Relaxed structures from a DFT study of the Σ3 (110) twist grain boundary in L12 Al3Sc

They can include metastable forms and reference structures, such as a clean host or a free molecule. Learned potentials proposed many of the starting structures, and made any amorphous part.

One form of the boundary (78 Al and 26 Sc atoms), relaxed in r2SCAN:
104
Lattice="10.0101 0 -0.0049 0 7.0782 0.0002 3.617 -2.1001 25.4191" pbc="T T T"
Sc 0 0 0
Al 5.005 0 0
Sc 6.674 2.375 0.043
Al 8.34 4.729 0.007
Al 2.503 -0.025 1.393
Al 4.165 2.342 1.436
Al 9.219 2.422 1.444
Al 7.469 -0.007 1.453
Al 0.862 4.707 1.49
Al 5.824 4.738 1.483
Al 9.843 0.105 2.826
Sc 4.93 0.007 2.939
Al 6.726 2.383 2.905
Sc 1.727 2.248 2.972
Al 3.371 4.627 2.956
Sc 8.361 4.763 2.991
Al 1.964 6.521 4.102
Al 7.528 0.158 4.279
Al 9.189 2.328 4.296
Al 4.364 2.49 4.279
Al 5.809 4.683 4.329
Al 1.148 3.952 5.213
Al 9.538 6.081 5.427
Al 4.121 6.148 5.615
Al 2.593 1.325 5.692
Sc 6.821 2.472 5.784
Al 8.851 3.923 6.749
Sc 6.814 5.997 6.782
Sc 10.073 1.388 6.925
Sc 3.591 3.649 6.925
Al 1.796 6.04 6.925
Al 4.91 1.129 7.033
Al 11.038 3.691 8.336
Al 9.303 6.081 8.346
Al 2.596 1.335 8.421
Al 7.618 1.253 8.369
Al 5.995 3.688 8.371
Al 4.322 5.986 8.413
Sc 8.498 3.663 9.749
Al 10.122 1.308 9.81
Al 3.491 3.683 9.825
Sc 1.798 6.036 9.814
Al 6.815 6.026 9.777
Sc 5.116 1.314 9.867
Al 7.647 1.3 11.243
Al 5.983 3.686 11.249
Al 10.976 3.67 11.247
Al 9.302 6.024 11.243
Al 2.632 1.309 11.284
Al 4.308 6.03 11.276
Sc 6.807 -1.05 12.71
Al 11.812 -1.05 12.706
Al 5.139 1.305 12.739
Sc 10.135 1.304 12.707
Sc 3.48 3.675 12.714
Al 8.475 3.674 12.682
Al 9.307 -1.051 14.145
Al 10.982 3.67 14.137
Al 4.313 -1.045 14.178
Al 2.639 1.309 14.174
Al 7.631 1.293 14.172
Al 5.968 3.679 14.178
Sc 11.816 -1.057 15.607
Al 6.8 -1.047 15.644
Al 10.123 1.296 15.596
Al 3.492 3.67 15.611
Sc 8.499 3.665 15.554
Sc 5.117 1.316 15.672
Al 9.292 -1.007 17.008
Al 7.62 1.291 17.05
Al 11.018 3.644 17
Al 4.311 -1.102 17.075
Al 2.576 1.288 17.085
Al 5.997 3.726 17.052
Al 8.705 3.85 18.388
Al 11.819 -1.061 18.496
Sc 10.023 1.33 18.495
Sc 3.542 3.591 18.495
Sc 6.801 -1.018 18.638
Al 4.764 1.056 18.672
Sc 6.794 2.507 19.637
Al 11.021 3.654 19.729
Al 9.493 -1.169 19.805
Al 4.077 -1.102 19.994
Al 12.467 1.026 20.208
Al 7.806 0.296 21.092
Al 9.251 2.489 21.142
Al 4.426 2.651 21.125
Al 6.086 4.821 21.142
Al 11.651 -1.542 21.319
Sc 5.254 0.216 22.43
Sc 11.888 2.731 22.449
Al 10.244 0.352 22.465
Al 6.889 2.596 22.516
Sc 8.685 4.972 22.482
Al 3.772 4.874 22.595
Al 7.791 0.241 23.938
Al 12.753 0.271 23.931
Al 4.396 2.557 23.977
Al 9.45 2.637 23.985
Al 6.146 4.986 23.968
Al 11.112 5.004 24.028
Al 5.275 0.25 25.414
Sc 6.941 2.604 25.378

One form of the boundary (186 Al and 62 Sc atoms), relaxed in r2SCAN:
248
Lattice="10.0101 7.0782 0.0016 -10.0101 7.0782 -0.0009 -0.7521 2.0896 30.7275" pbc="T T T"
Al -1.669 1.179 0.009
Al -5.005 3.539 0
Al -0.008 3.545 0.018
Al 5.005 3.539 0
Al -3.336 5.893 0.005
Al 1.676 5.906 0.007
Al -6.678 8.269 0.003
Al -5.838 5.898 1.44
Al 4.177 5.891 1.435
Al 0.841 8.262 1.444
Sc 5.836 8.256 1.449
Al -2.5 10.605 1.448
Sc 2.504 10.625 1.447
Sc -0.819 12.959 1.427
Al 0.824 1.194 1.467
Al -2.51 3.545 1.484
Sc 2.498 3.549 1.462
Sc -0.836 5.907 1.462
Sc -4.181 8.254 1.455
Al -0.008 3.554 2.932
Al -3.342 5.885 2.906
Al 1.673 5.902 2.915
Al 6.678 5.867 2.863
Al -6.692 8.281 2.891
Al -1.679 8.263 2.888
Al 3.345 8.262 2.881
Al 8.35 8.265 2.887
Al -5.009 10.594 2.918
Al 0.019 10.62 2.919
Al 5.008 10.606 2.922
Al 1.664 12.993 2.888
Sc -5.861 5.906 4.292
Sc 4.183 5.885 4.307
Al 5.857 8.249 4.328
Sc 0.859 8.255 4.322
Al -0.816 12.956 4.31
Sc 0.826 1.22 4.4
Al 2.49 3.576 4.419
Al -0.841 5.912 4.363
Al -4.207 8.285 4.414
Sc -2.492 10.6 4.358
Al 2.525 10.598 4.439
Sc -2.527 3.525 4.481
Al -1.703 8.218 5.649
Al 8.345 8.155 5.628
Al 6.692 5.848 5.666
Al -3.39 5.91 5.692
Al -6.647 8.369 5.715
Al 1.667 12.974 5.667
Al 0.016 3.679 5.784
Al 1.707 5.969 5.818
Al 3.446 8.248 5.763
Al 0.084 10.671 5.795
Al -5.004 10.566 5.969
Al 4.858 10.648 5.996
Al 4.215 5.89 7.173
Al -5.767 6.208 7.192
Sc 6.089 8.074 7.179
Al 1.204 8.42 7.205
Sc -0.831 13.039 7.197
Sc -0.853 6.039 7.259
Sc 2.29 3.737 7.485
Al -3.449 7.675 7.59
Al -8.575 7.763 7.581
Al -3.122 4.167 7.785
Sc -1.018 2.239 8.125
Sc -1.257 9.521 8.133
Sc 1.968 11.574 8.107
Al -3.267 11.911 8.126
Al -5.847 8.792 8.241
Al 3.738 9.285 8.214
Al -5.357 4.588 9.445
Al 2.92 6.87 9.415
Al 4.522 4.525 9.5
Al -0.218 4.523 9.587
Al 7.861 7.036 9.554
Al 6.329 9.323 9.646
Al 1.323 2.247 9.726
Al -6.981 6.808 9.659
Al -2.034 7.064 9.705
Al -3.69 9.345 9.682
Al 1.259 9.312 9.672
Al -0.393 11.656 9.688
Al 2.151 4.602 10.94
Al -4.532 6.937 10.931
Al 5.412 6.915 10.872
Al -1.182 2.24 11.012
Sc -2.854 4.601 10.954
Sc 0.45 6.936 11.024
Al -1.215 9.326 11.04
Sc 3.791 9.302 11.047
Al 2.119 11.647 11.019
Sc -2.914 11.677 11.04
Sc 0.452 14.012 10.954
Sc -6.208 9.287 11.068
Al -5.369 4.607 12.431
Al -0.357 4.572 12.435
Al 2.966 6.933 12.446
Al 7.946 6.969 12.422
Al 6.301 9.319 12.445
Al 1.296 2.203 12.489
Al 4.623 4.595 12.457
Al -7.049 6.931 12.489
Al -2.048 6.939 12.473
Al -3.718 9.302 12.488
Al 1.298 9.277 12.49
Al -0.381 11.682 12.476
Sc -1.206 2.227 13.91
Al -2.878 4.586 13.895
Sc 2.136 4.578 13.903
Sc -4.546 6.945 13.919
Al 0.458 6.934 13.907
Sc 5.465 6.948 13.89
Al -6.208 9.301 13.935
Sc -1.213 9.305 13.926
Al 3.81 9.305 13.914
Al -2.886 11.669 13.922
Sc 2.134 11.654 13.911
Al 0.452 14.016 13.904
Al 2.963 6.946 15.342
Al -5.379 4.585 15.364
Al -0.374 4.582 15.355
Al 4.631 4.585 15.364
Al -7.052 6.941 15.365
Al -2.046 6.947 15.365
Al 7.966 6.948 15.354
Al -8.715 9.299 15.374
Al -3.711 9.301 15.386
Al 1.298 9.3 15.363
Al 6.304 9.307 15.362
Al -0.374 11.665 15.373
Al -1.2 2.232 16.824
Sc -2.882 4.593 16.817
Al 2.138 4.578 16.806
Al -4.558 6.943 16.814
Sc 0.465 6.942 16.802
Al 5.46 6.947 16.793
Sc -6.213 9.3 16.837
Al -1.207 9.313 16.82
Sc 3.798 9.302 16.809
Sc -2.884 11.669 16.825
Al 2.13 11.662 16.833
Sc 0.458 14.02 16.817
Al 2.97 6.946 18.24
Al -2.046 6.97 18.237
Al 6.301 9.316 18.239
Al -2.044 14.044 18.239
Al -0.367 4.565 18.252
Al -7.049 6.928 18.282
Al -8.694 9.278 18.305
Al -3.714 9.315 18.282
Al 1.299 9.308 18.255
Al 4.621 11.641 18.296
Al -5.372 11.653 18.27
Al -0.391 11.676 18.292
Al -2.867 4.6 19.709
Sc 2.165 4.571 19.688
Sc -4.539 6.946 19.681
Al 0.467 6.922 19.688
Sc 5.46 6.961 19.66
Sc -1.198 9.312 19.704
Al 0.434 14.008 19.716
Sc -1.2 2.235 19.774
Al 3.783 9.31 19.796
Al -2.899 11.645 19.788
Sc 2.106 11.647 19.774
Al -6.16 9.332 19.855
Al -0.355 4.591 21.039
Al 2.942 6.902 21.045
Al 1.286 9.183 21.022
Al -2.072 14 21.002
Al -7.077 6.925 21.081
Al -2.007 6.935 21.056
Al 6.233 9.44 21.069
Al -0.53 11.725 21.14
Al -8.609 9.211 21.174
Al -5.27 11.723 21.228
Al -3.668 9.378 21.312
Al 4.609 11.66 21.283
Al -4.486 6.962 22.514
Al 5.099 7.455 22.486
Al 2.519 4.336 22.602
Sc -2.716 4.674 22.62
Sc 0.509 6.726 22.595
Sc 0.27 14.008 22.603
Al 2.374 12.08 22.942
Al 7.827 8.485 23.147
Al 2.701 8.572 23.138
Sc -3.038 12.51 23.242
Sc 0.083 3.209 23.53
Al -1.952 7.828 23.523
Sc -6.837 8.173 23.548
Al 5.018 10.04 23.536
Sc 0.104 10.209 23.468
Al -4.963 10.357 23.554
Al -5.606 5.599 24.731
Al 4.256 5.682 24.758
Al -0.833 5.576 24.933
Al -2.455 10.278 24.91
Al -0.764 12.569 24.943
Al 5.899 7.879 25.012
Al -4.195 8 24.964
Al 2.641 10.337 25.035
Al -2.415 3.273 25.061
Al 0.955 8.03 25.079
Al -9.093 8.093 25.1
Al -7.44 10.399 25.062
Sc 1.779 12.722 26.246
Al -3.273 5.649 26.288
Al 3.459 7.962 26.313
Al -3.238 12.671 26.308
Sc -1.574 15.028 26.328
Al 0.068 3.291 26.418
Sc 1.744 5.647 26.37
Al -6.605 7.999 26.399
Sc -1.607 7.993 26.405
Al 0.093 10.336 26.365
Sc 5.112 10.342 26.436
Sc -4.931 10.363 26.42
Al -2.412 3.254 27.839
Al -5.756 5.641 27.806
Al -0.767 5.628 27.808
Al 4.261 5.653 27.809
Al -9.098 7.982 27.84
Al -4.094 7.986 27.847
Al 0.931 7.984 27.84
Al 5.943 7.967 27.836
Al -2.421 10.346 27.813
Al 2.593 10.363 27.821
Al -0.74 12.694 27.795
Al -7.426 10.38 27.864
Al 1.762 12.703 29.244
Sc 0.071 3.289 29.3
Sc -3.252 5.622 29.281
Al 1.752 5.643 29.28
Sc -6.584 7.991 29.279
Al -1.589 7.985 29.283
Sc 3.433 7.993 29.273
Sc 0.088 10.34 29.266
Al 5.089 10.35 29.287
Al -4.926 10.356 29.292
Sc -3.246 12.698 29.265
Al -1.572 15.054 29.26
Al -9.09 7.99 30.717
Al 5.929 7.978 30.724
Al -2.424 10.341 30.72
Al 2.587 10.355 30.723
Al -0.74 12.702 30.71
